Relaxed surfaces of MoO3 (Pnma)

Miller indices refer to the conventional cell with roughly a = 13.9 Å, b = 3.7 Å, c = 4.0 Å. A slab's termination, or an adsorbate's site, needn't be the most stable one. Unless it was free, the lattice is the bulk crystal's, which may come from another functional.

A (100) slab (4 Mo and 12 O atoms), relaxed in r2SCAN+rVV10:
16
Lattice="3.6773 0 0 0 3.9065 0 0 0 27.6747" pbc="T T F"
O 2.758 2.09 7.277
Mo 2.758 2.254 8.935
O 2.758 0.081 9.158
O 0.919 1.953 9.471
O 2.758 1.953 11.303
O 0.919 3.827 11.61
Mo 0.919 1.65 11.836
O 0.919 1.816 13.497
O 2.758 3.769 14.178
Mo 2.758 3.603 15.839
O 2.758 1.874 16.065
O 0.919 0 16.372
O 2.758 0 18.203
O 0.919 2.035 18.517
Mo 0.919 0.301 18.74
O 0.919 0.137 20.397
